Relaxed crystal structures

ZrTi2O6 (P-31m), relaxed in r2SCAN:
{"group": "P-31m", "cell": {"a": 5.021, "c": 4.565}, "sites": [["Ti", "2c", "1/3", "2/3", 0], ["Zr", "1b", 0, 0, 0.5], ["O", "6k", 0.3449, 0, 0.2312]]}
